Crystal record: Ba6Bi2SbBr3 (C2/m)

Ba6Bi2SbBr3 was modelled from Ba2SbBr (R-3m; itself a constructed crystal) by replacing 66.7% of the Sb by Bi in an ordered pattern.

r2SCAN: meta-GGA DFT (our DFT code), gave the structure
HSE06: hybrid DFT (our DFT code), at the r2SCAN geometry
PBEsol: plane-wave DFT (our DFT code), relaxed for itself
SevenNet-0: machine-learned potential, relaxed for itself

Computing times, on virtual CPUs of a shared Intel Xeon server
Method | k-points | One run
r2SCAN (our DFT code) | 4×4×4 | 4.4 min on 1 CPU
PBEsol (our DFT code) | 4×4×4 | 2.6 min on 1 CPU
HSE06 (our DFT code) | 2×2×2 | 98 s on 1 CPU
DD-RSH-CAM (VASP) | 2×2×2 | not given
SevenNet-0 | n/a | under 1 s on 1 CPU
One run is the wall time to compute the 12-atom cell from scratch, at fixed geometry with those k-points, plus any analysis of its bands, orbitals and charges, which differs between methods. One run of DD-RSH-CAM (VASP) leaves out the run for its permittivity.

Spin-orbit coupling is left out of the properties listed below, though the crystal holds Bi and Sb. The formation energy's elemental references include the Br2 molecule.

{"space_group": "C2/m (No. 12)", "abc_angstrom": [8.769, 15.188, 8.348], "angles": [90, 110.5, 90], "sites": [["Br", "4h", 0, 0.1661, 0.5], ["Br", "2d", 0, 0.5, 0.5], ["Bi", "4g", 0, 0.3332, 0], ["Sb", "2a", 0, 0, 0], ["Ba", "8j", 0.2435, 0.1651, 0.2352], ["Ba", "4i", 0.7478, 0, 0.2343]]}

Property | r2SCAN | HSE06 | PBEsol | SevenNet-0
Band gap (eV) | 1.16 | 1.43 | 0.72 | n/a
Formation energy (eV/atom) | −1.787 | n/a | −1.536 | −1.515
Volume per atom (Å³) | 43.39 | n/a | 41.02 | 42.37
Bulk modulus (GPa) | n/a | n/a | 22 | 39
Shear modulus (GPa) | n/a | n/a | 13 | 16
Debye temperature from elasticity (K) | n/a | n/a | 146 | 166

In r2SCAN the gap is indirect; the valence edge is mainly Bi p; the conduction edge is mainly Ba d.

At 0 K, r2SCAN finds no imaginary vibration at the zone centre.